Relaxed structures from a DFT study of interstitial H in amorphous In-Ga-Zn oxide (In:Ga:Zn = 3:1:2)

They can include metastable forms and reference structures, such as a clean host or a free molecule. Learned potentials proposed many of the starting structures, and made any amorphous part.

A periodic cell (Ga12HIn36O96Zn24, charge -1), relaxed in HSE06:
169
Lattice="12.8635 0 0 0 12.8635 0 0 0 12.8635" pbc="T T T"
O 11.843 7.817 0.113
Ga 11.925 9.815 0.122
Zn 3.081 5.808 0.247
O 10.026 9.715 0.162
In 3.663 12.252 0.197
O 6.432 1.433 0.289
Zn 4.139 8.795 0.305
O 6.101 8.827 0.316
In 12.77 4.647 0.437
O 10.93 3.32 0.522
O 1.378 3.276 0.714
O 4.383 4.086 0.74
O 1.23 6.427 0.744
O 3.015 10.326 0.864
O 3.466 1.276 0.991
In 6.328 6.8 1.194
In 6.879 10.66 1.192
Zn 8.286 1.338 1.264
O 7.929 3.46 1.278
O 4.223 7.059 1.25
In 9.61 4.763 1.369
O 8.479 6.824 1.433
O 8.413 12.108 1.417
O 0.166 9.594 1.615
O 5.26 11.91 1.593
O 0.128 0.611 1.686
Zn 11.6 2.029 1.782
Zn 1.793 1.822 1.928
O 11.532 5.521 1.97
In 5.413 1.055 2.086
In 12.587 7.458 2.108
Ga 1.803 10.088 2.236
Ga 4.442 4.246 2.544
O 10.025 1.068 2.649
O 10.95 11.172 2.636
O 7.703 9.453 2.651
O 6.049 5.296 2.815
O 10.635 8.132 2.837
Ga 8.829 8.005 2.877
Ga 9.42 12.142 2.93
O 3.038 5.154 3.225
In 3.54 7.159 3.237
O 2.082 8.571 3.199
O 7.208 1.449 3.279
O 4.86 2.649 3.304
In 7.382 3.552 3.34
O 12.083 3.01 3.46
O 9.47 4.046 3.475
O 1.593 11.506 3.461
In 12.473 12.284 3.482
O 2.05 2.137 3.776
O 0.203 6.64 3.993
Zn 10.979 9.668 3.966
In 11.472 5.037 4.11
O 5.229 7.789 4.132
O 8.066 7.259 4.334
O 8.187 11.858 4.28
In 10.351 2.149 4.451
Zn 7.497 10.012 4.507
Zn 1.683 5.369 4.575
Zn 3.685 1.926 4.704
Ga 0.589 2.435 4.779
H 11.009 11.824 4.84
In 6.419 6.182 4.937
O 12.424 0.857 5.01
Zn 7.51 0.636 5.068
O 12.54 9.654 5.145
Ga 2.521 11.562 5.076
O 3.908 12.781 5.061
O 6.705 4.106 5.208
In 1.173 8.267 5.189
O 9.381 9.632 5.188
O 0.402 4.267 5.414
O 2.762 6.856 5.409
O 10.468 6.166 5.568
O 2.818 9.802 5.672
O 9.304 0.977 5.794
Zn 9.637 11.686 5.794
O 6.233 9.789 5.942
In 4.536 8.609 5.956
O 10.711 3.422 6.064
In 9.089 7.807 6.102
O 4.304 2.455 6.499
O 1.248 2.078 6.635
O 7.951 6.096 6.706
O 5.284 6.715 6.7
O 1.685 11.934 6.696
Zn 11.744 6.717 6.84
O 6.565 0.849 6.91
In 6.307 3.107 6.935
Zn 11.852 9.864 6.926
In 4.485 0.233 7.034
In 9.484 4.784 7.126
O 0.611 7.35 7.094
In 0.032 0.229 7.181
Zn 3.322 6.352 7.245
In 12.478 3.575 7.295
O 11.263 11.68 7.331
O 8.468 11.452 7.433
Zn 9.862 1.748 7.538
O 10.642 8.357 7.459
O 8.392 3.083 7.762
In 6.838 10.161 7.841
In 2.707 2.849 7.943
O 3.438 8.387 7.944
In 2.437 10.327 7.898
O 4.465 11.186 7.884
O 11.752 1.739 8.066
O 11.384 5.2 8.06
O 7.829 8.394 8.217
In 6.676 6.477 8.289
O 3.215 4.839 8.412
Ga 7.484 0.184 8.499
O 0.416 9.757 8.461
Ga 9.93 11.697 8.607
O 3.552 1.05 8.735
O 6.169 4.295 8.651
Ga 0.291 7.941 8.817
O 9.259 0.494 9.022
O 0.913 3.571 8.953
O 9.049 5.982 9.319
O 6.608 11.602 9.283
In 9.698 8.335 9.37
O 0.323 12.655 9.4
Zn 7.539 3.094 9.54
O 6.743 1.304 9.833
O 1.609 7.131 9.818
O 10.37 10.44 9.849
Ga 4.778 11.194 9.828
O 5.356 6.58 9.883
O 11.648 7.499 9.885
In 12.777 1.98 10.027
Zn 4.583 4.752 9.979
Zn 1.617 5.097 9.959
In 3.825 7.967 9.972
O 2.834 10.948 9.95
Zn 12.416 10.863 9.976
Zn 2.139 0.005 10.181
Zn 4.808 1.395 10.183
O 11.014 3.327 10.165
In 11.086 5.4 10.182
O 5.326 9.466 10.222
O 1.971 1.846 10.828
O 4.854 3.068 11.095
In 8.059 5.771 11.117
O 8.43 8.026 11.131
O 4.754 12.494 11.239
O 8.123 3.587 11.274
O 12.861 5.361 11.335
Zn 6.912 9.301 11.333
O 2.969 4.998 11.361
O 0.209 9.579 11.427
Zn 6.934 0.196 11.605
In 10.048 2.41 11.662
In 0.682 7.417 11.747
Zn 2.009 10.242 11.658
O 12.015 1.366 11.835
O 2.865 8.4 11.762
O 7.471 11.118 12.002
O 8.957 0.783 12.2
In 2.995 2.981 12.244
O 9.895 5.709 12.172
O 1.679 12.196 12.215
O 6.513 5.597 12.407
In 9.525 11.635 12.452
O 11.65 11.618 12.486
In 6.338 3.488 12.609
Ga 0.046 0.063 12.721
In 9.771 7.724 12.785

A periodic cell (Ga12HIn36O96Zn24, charge -1), relaxed in r2SCAN:
169
Lattice="12.8635 0 0 0 12.8635 0 0 0 12.8635" pbc="T T T"
In 9.892 7.759 0.011
Ga 11.973 9.928 0.105
Zn 3.13 5.78 0.221
O 10.092 9.772 0.187
In 3.684 12.28 0.167
O 6.446 1.417 0.307
O 12.03 7.98 0.328
Zn 4.189 8.786 0.255
O 6.143 8.815 0.325
In 12.768 4.584 0.419
O 10.918 3.314 0.52
O 1.365 3.197 0.693
O 4.365 4.101 0.743
O 3.042 10.339 0.724
O 1.262 6.313 0.768
O 3.495 1.297 0.985
Zn 8.321 1.344 1.168
O 4.23 7.049 1.212
In 6.905 10.653 1.204
O 7.938 3.437 1.275
In 6.355 6.83 1.264
In 9.611 4.763 1.396
O 8.504 12.048 1.366
O 8.548 6.816 1.48
O 0.127 0.6 1.629
O 5.258 11.89 1.625
O 12.768 10.462 1.74
Zn 11.604 1.998 1.757
Zn 1.822 1.794 1.929
O 11.566 5.462 2.028
In 5.424 1.043 2.128
H 0.526 9.8 2.089
In 12.684 7.29 2.23
O 9.927 1.13 2.53
Ga 4.428 4.306 2.551
Ga 2.903 10.087 2.622
O 7.766 9.44 2.654
O 6.086 5.28 2.812
O 10.696 8.183 2.844
Ga 8.878 7.985 2.931
O 1.595 8.545 2.929
Ga 9.279 12.257 2.978
In 3.412 7.312 3.141
O 3.034 5.242 3.229
O 7.205 1.403 3.341
O 4.889 2.705 3.309
In 7.351 3.511 3.335
In 12.742 12.109 3.308
O 12.088 2.893 3.474
O 9.461 4.037 3.484
O 1.907 11.529 3.45
O 10.792 11.503 3.671
O 2.099 2.092 3.769
O 5.2 7.71 4.069
Zn 10.966 9.585 4.104
In 11.448 4.953 4.207
O 0.142 6.568 4.177
O 8.052 11.847 4.311
In 10.305 2.123 4.387
O 8.05 7.31 4.388
Zn 7.454 9.967 4.495
Zn 1.718 5.351 4.618
Zn 3.735 1.95 4.718
Ga 0.608 2.304 4.765
O 12.537 0.632 4.945
In 6.402 6.155 4.927
Zn 7.445 0.619 5.142
Ga 2.642 11.608 5.136
O 4.047 12.812 5.077
O 6.745 4.085 5.226
In 1.12 8.306 5.194
O 12.564 9.788 5.184
O 9.359 9.665 5.271
O 0.457 4.178 5.382
O 2.733 6.938 5.386
O 10.411 6.214 5.595
O 2.798 9.792 5.67
Zn 9.587 11.646 5.747
O 9.358 0.888 5.751
In 4.512 8.558 5.894
O 6.242 9.696 5.94
O 10.72 3.471 5.962
In 9.001 7.851 6.215
O 4.301 2.472 6.525
O 1.257 2.018 6.629
O 7.904 6.084 6.733
O 5.241 6.673 6.7
Zn 11.737 6.753 6.811
O 1.832 11.985 6.771
O 6.588 0.867 6.948
In 6.308 3.114 6.961
Zn 11.863 9.854 6.988
In 0.048 0.187 7.118
In 4.505 0.228 7.076
In 9.48 4.8 7.114
O 0.579 7.423 7.124
In 12.477 3.579 7.246
Zn 3.279 6.364 7.241
O 11.176 11.684 7.152
O 8.409 11.464 7.445
Zn 9.854 1.718 7.514
O 10.64 8.383 7.512
O 8.427 3.076 7.756
O 3.437 8.363 7.95
In 6.753 10.172 7.859
In 2.454 10.296 7.924
O 4.544 11.138 7.895
O 11.738 1.729 7.982
In 2.695 2.84 7.964
O 11.397 5.224 8.033
O 7.812 8.408 8.236
In 6.633 6.474 8.309
O 3.209 4.855 8.415
Ga 7.504 0.174 8.534
O 0.383 9.813 8.516
Ga 9.928 11.69 8.546
O 6.178 4.289 8.689
O 3.565 1.027 8.764
O 0.887 3.606 8.912
Ga 0.254 7.983 8.866
O 9.298 0.494 9.019
O 9.072 6.023 9.346
In 9.683 8.352 9.422
O 6.63 11.61 9.358
O 0.3 12.671 9.358
Zn 7.589 3.123 9.55
O 6.774 1.341 9.831
O 1.591 7.137 9.813
Zn 1.608 5.108 9.934
O 5.371 6.567 9.946
O 10.346 10.508 9.877
Ga 4.796 11.193 9.865
In 12.756 1.992 9.963
Zn 4.581 4.743 9.987
O 11.641 7.546 9.975
In 3.809 7.934 9.981
O 2.857 10.955 9.961
Zn 2.142 0.028 10.137
O 10.989 3.339 10.1
Zn 12.411 10.94 10.075
Zn 4.842 1.42 10.169
In 11.1 5.419 10.165
O 5.319 9.449 10.253
O 1.974 1.9 10.732
O 4.87 3.07 11.109
In 8.091 5.826 11.169
O 8.48 8.063 11.213
O 4.799 12.531 11.236
O 8.153 3.627 11.288
O 2.968 4.992 11.328
O 0.005 5.372 11.335
Zn 6.915 9.276 11.341
O 0.256 9.601 11.461
Zn 6.9 0.188 11.597
In 10.045 2.423 11.63
Zn 2.056 10.262 11.7
O 12.035 1.444 11.815
In 0.748 7.409 11.802
O 2.851 8.345 11.78
O 7.45 11.104 11.986
O 8.933 0.776 12.124
O 1.698 12.271 12.13
In 2.993 2.965 12.227
O 9.976 5.768 12.211
In 9.512 11.614 12.257
O 11.657 11.68 12.273
O 6.546 5.617 12.465
In 6.343 3.502 12.63
Ga 0.07 0.107 12.653

A periodic cell (Ga12HIn36O96Zn24, charge -1), relaxed in HSE06:
169
Lattice="12.8635 0 0 0 12.8635 0 0 0 12.8635" pbc="T T T"
In 9.886 7.765 0.027
Ga 11.966 9.931 0.118
Zn 3.112 5.78 0.221
O 10.088 9.769 0.193
In 3.68 12.287 0.162
O 6.456 1.447 0.306
O 12.019 7.981 0.327
Zn 4.185 8.787 0.259
O 6.148 8.821 0.339
In 12.766 4.59 0.406
O 10.926 3.311 0.527
O 1.371 3.22 0.68
O 4.374 4.101 0.734
O 1.24 6.316 0.744
O 3.058 10.358 0.712
O 3.496 1.299 0.969
Zn 8.319 1.376 1.189
In 6.351 6.819 1.234
O 4.24 7.041 1.201
In 6.885 10.656 1.224
O 7.935 3.471 1.275
In 9.621 4.766 1.398
O 8.485 12.049 1.407
O 8.529 6.83 1.482
O 0.133 0.608 1.627
O 5.27 11.927 1.61
O 12.775 10.45 1.75
Zn 11.603 1.996 1.775
Zn 1.828 1.817 1.919
O 11.571 5.444 2.031
In 5.422 1.075 2.101
H 0.513 9.78 2.116
In 12.671 7.281 2.226
O 9.917 1.137 2.54
Ga 4.426 4.326 2.538
Ga 2.912 10.058 2.624
O 7.743 9.45 2.671
O 6.085 5.289 2.802
O 10.671 8.178 2.835
Ga 8.852 7.993 2.935
O 1.535 8.516 2.922
Ga 9.29 12.266 2.999
In 3.42 7.35 3.125
O 3.046 5.281 3.209
O 7.19 1.438 3.343
O 4.874 2.716 3.286
In 7.335 3.538 3.326
In 12.762 12.107 3.29
O 12.065 2.874 3.502
O 9.447 4.045 3.482
O 1.909 11.5 3.462
O 10.811 11.507 3.656
O 2.097 2.13 3.76
O 5.192 7.692 4.093
Zn 10.964 9.583 4.092
In 11.466 4.946 4.21
O 0.127 6.542 4.167
O 8.066 11.857 4.327
In 10.254 2.168 4.373
O 8.046 7.304 4.397
Zn 7.452 9.979 4.516
Zn 1.718 5.351 4.595
Zn 3.733 1.947 4.708
Ga 0.609 2.287 4.766
O 12.615 0.588 4.939
In 6.397 6.165 4.93
Zn 7.453 0.631 5.141
O 4.016 12.814 5.106
O 6.74 4.104 5.221
In 1.115 8.281 5.184
O 12.548 9.729 5.195
Ga 2.625 11.595 5.152
O 9.352 9.651 5.267
O 0.463 4.163 5.381
O 2.725 6.932 5.391
O 10.41 6.191 5.585
O 9.367 0.903 5.73
O 2.796 9.783 5.689
Zn 9.597 11.641 5.747
In 4.503 8.558 5.888
O 10.721 3.464 5.96
O 6.22 9.705 5.955
In 9.015 7.833 6.202
O 4.312 2.483 6.514
O 1.259 2.014 6.631
O 5.249 6.688 6.7
O 7.92 6.088 6.758
Zn 11.723 6.735 6.823
O 1.813 11.96 6.782
O 6.584 0.877 6.953
In 6.305 3.13 6.952
Zn 11.863 9.837 6.995
In 0.053 0.181 7.114
In 4.509 0.239 7.081
In 9.482 4.788 7.09
O 0.571 7.402 7.116
O 11.181 11.678 7.14
In 12.482 3.566 7.238
Zn 3.286 6.374 7.246
O 8.409 11.462 7.435
Zn 9.859 1.714 7.506
O 10.626 8.359 7.502
O 8.426 3.079 7.742
In 2.696 2.842 7.941
In 6.773 10.168 7.852
In 2.467 10.297 7.929
O 4.537 11.164 7.909
O 11.749 1.725 7.974
O 11.385 5.192 8.022
O 3.441 8.373 7.968
O 7.806 8.406 8.249
In 6.625 6.484 8.303
O 3.207 4.84 8.399
Ga 7.501 0.167 8.533
O 0.405 9.788 8.504
Ga 9.93 11.679 8.53
O 6.189 4.295 8.674
O 3.576 1.058 8.75
O 0.889 3.593 8.903
Ga 0.274 7.964 8.853
O 9.296 0.479 8.995
O 6.636 11.593 9.345
O 9.105 6.031 9.38
In 9.692 8.334 9.417
O 0.296 12.666 9.353
Zn 7.587 3.12 9.544
O 6.783 1.328 9.837
O 1.591 7.129 9.823
O 10.387 10.467 9.806
Zn 1.608 5.099 9.934
O 5.345 6.573 9.911
O 11.653 7.53 9.946
Ga 4.799 11.191 9.867
In 12.765 1.986 9.956
Zn 4.574 4.746 9.975
In 3.814 7.954 9.99
Zn 12.417 10.904 10.036
O 2.857 10.953 9.963
Zn 2.131 0.021 10.145
O 11.003 3.336 10.118
In 11.109 5.41 10.145
Zn 4.846 1.421 10.171
O 5.314 9.459 10.292
O 1.973 1.893 10.741
O 4.877 3.076 11.107
In 8.133 5.818 11.186
O 8.5 8.064 11.217
O 4.794 12.532 11.234
O 8.164 3.627 11.281
O 2.962 4.976 11.329
O 12.852 5.377 11.331
Zn 6.933 9.289 11.361
O 0.244 9.611 11.474
Zn 6.91 0.197 11.61
In 10.066 2.424 11.641
Zn 2.053 10.259 11.709
O 12.04 1.435 11.797
In 0.728 7.413 11.794
O 2.845 8.339 11.777
O 7.466 11.122 12.019
O 1.691 12.273 12.137
O 8.955 0.795 12.164
In 2.994 2.97 12.216
O 9.981 5.773 12.249
O 11.629 11.692 12.342
O 6.562 5.622 12.437
In 9.506 11.641 12.369
In 6.348 3.518 12.616
Ga 0.065 0.107 12.652
